Relaxed point defects in Sc2HfHgS6 (Imma)

Each is one defect in a periodic cell, named by the atoms that it adds and removes. Nearby atoms may have rearranged, and its site needn't be the most stable one. Unless it was free, the lattice is the bulk crystal's, which may come from another functional.

Sc in place of one Hf atom (Hf15Hg16S96Sc33, charge -1), relaxed in r2SCAN:
160
Lattice="0 15.1657 0 15.1103 7.5829 0 3.7776 -3.7914 -16.044" pbc="T T T"
S 5.499 -1.895 -16.03
Sc 11.332 3.792 -16.041
S 5.539 5.687 -15.977
S 9.564 5.687 -15.977
S 13.094 5.686 -15.973
S 17.092 5.688 -15.983
Sc 11.332 7.583 -16.041
Sc 11.322 11.383 -16.036
Sc 18.882 11.369 -16.038
S 9.569 13.271 -15.974
S 13.098 13.27 -15.977
S 17.12 13.271 -15.975
Sc 11.322 15.157 -16.036
Sc 18.884 15.172 -16.039
Hf 5.76 5.687 -13.555
Hf 9.339 5.687 -13.552
Hf 16.904 5.687 -13.559
Hf 13.321 13.27 -13.554
Hf 16.899 13.27 -13.552
Sc 5.749 -1.897 -13.548
S 3.725 -0.197 -13.483
S 3.776 3.996 -13.45
S 11.32 3.995 -13.455
Hf 13.322 5.688 -13.547
S 3.778 7.378 -13.45
S 11.321 7.379 -13.454
S 3.724 11.57 -13.483
S 11.349 11.585 -13.457
Hf 9.297 13.27 -13.538
S 11.35 14.954 -13.457
S 7.607 -0.117 -13.362
S 7.55 3.929 -13.379
S 15.089 3.927 -13.372
S 7.549 7.445 -13.377
S 15.089 7.447 -13.371
S 7.608 11.49 -13.363
S 15.119 11.509 -13.376
S 15.118 15.031 -13.375
Hg 3.774 1.863 -12.059
Hg 3.774 9.51 -12.06
Hg 11.324 1.88 -12.048
Hg 11.325 9.494 -12.047
S 5.791 5.686 -10.919
S 9.307 5.686 -10.919
S 13.344 5.687 -10.915
S 16.862 5.686 -10.912
S 5.82 13.268 -10.9
S 9.322 13.269 -10.913
S 13.353 13.269 -10.916
S 16.867 13.269 -10.915
Sc 7.553 -0.019 -10.824
Sc 7.549 3.801 -10.795
Sc 15.108 3.806 -10.796
Sc 7.547 7.57 -10.793
Sc 15.107 7.567 -10.794
Sc 7.555 11.391 -10.825
Sc 15.108 11.387 -10.795
Sc 15.107 15.152 -10.793
S 5.826 1.899 -10.605
S 9.278 1.905 -10.597
S 5.826 9.475 -10.606
S 9.278 9.465 -10.596
S 13.385 9.48 -10.602
S 16.828 9.479 -10.602
S 13.385 17.061 -10.603
S 16.829 17.058 -10.602
Hg 3.775 5.689 -9.37
Hg 11.324 5.688 -9.373
Hg 3.808 13.272 -9.397
Hg 11.328 13.272 -9.373
S 7.551 3.651 -8.184
S 7.55 7.723 -8.183
S 15.108 7.724 -8.18
S 7.558 11.229 -8.184
S 15.109 11.234 -8.183
S 7.558 15.311 -8.183
S 15.109 15.307 -8.182
S 15.107 18.816 -8.181
Sc 1.89 1.895 -8.026
Sc 5.665 1.889 -8.029
Sc 9.441 1.895 -8.025
Sc 1.889 9.481 -8.027
Sc 5.664 9.486 -8.03
Sc 9.441 9.479 -8.025
Sc 13.219 9.479 -8.026
Sc 13.219 17.062 -8.027
S 3.774 0.136 -7.865
S 3.777 3.653 -7.864
S 11.332 3.654 -7.864
S 3.777 7.723 -7.863
S 11.332 7.72 -7.862
S 3.773 11.24 -7.866
S 11.333 11.236 -7.865
S 11.333 15.306 -7.864
Hg 7.558 5.686 -6.684
Hg 15.112 5.686 -6.682
Hg 7.557 13.269 -6.699
Hg 15.11 13.269 -6.681
S 2.061 1.897 -5.444
S 5.497 1.895 -5.444
S 2.059 9.481 -5.444
S 5.496 9.479 -5.445
S 9.616 9.479 -5.441
S 13.053 9.48 -5.445
S 9.615 17.065 -5.442
S 13.052 17.061 -5.445
Sc 3.779 3.809 -5.257
Sc 3.778 7.567 -5.256
Sc 11.336 7.567 -5.255
Sc 3.78 11.394 -5.26
Sc 11.335 11.394 -5.257
Sc 3.78 15.148 -5.258
Sc 11.332 15.15 -5.255
Sc 11.335 18.976 -5.256
S 2.019 5.689 -5.131
S 5.54 5.688 -5.129
S 9.572 5.69 -5.13
S 13.093 5.686 -5.133
S 2.019 13.27 -5.131
S 5.543 13.271 -5.132
S 9.57 13.271 -5.131
S 13.091 13.275 -5.134
Hg 7.555 9.478 -4.013
Hg 15.113 9.48 -4.008
Hg 7.556 17.061 -4.01
Hg 15.111 17.063 -4.01
S 3.777 3.929 -2.671
S 3.776 7.446 -2.672
S 11.331 7.447 -2.67
S 3.777 11.512 -2.675
S 11.332 11.512 -2.673
S 3.777 15.029 -2.672
S 11.328 15.031 -2.674
S 11.33 19.093 -2.674
S 7.554 3.997 -2.589
S 7.554 7.379 -2.589
S 15.106 7.372 -2.605
S 7.554 11.578 -2.589
S 15.104 11.587 -2.605
S 7.554 14.961 -2.589
S 15.111 14.964 -2.587
S 15.11 19.161 -2.588
Hf 1.986 5.685 -2.49
Hf 5.563 5.687 -2.493
Hf 9.545 5.685 -2.492
Hf 1.987 13.273 -2.49
Hf 5.563 13.27 -2.497
Hf 9.545 13.272 -2.495
Hf 13.121 13.269 -2.488
Hf 13.122 20.856 -2.488
S 1.763 5.687 -0.072
S 5.786 5.689 -0.072
S 9.319 5.688 -0.072
S 1.763 13.271 -0.073
S 5.787 13.268 -0.074
S 9.318 13.269 -0.074
S 13.339 13.275 -0.078
S 13.341 20.849 -0.078
Sc 0.014 0.041 -0.006
Sc 0.013 3.752 -0.005
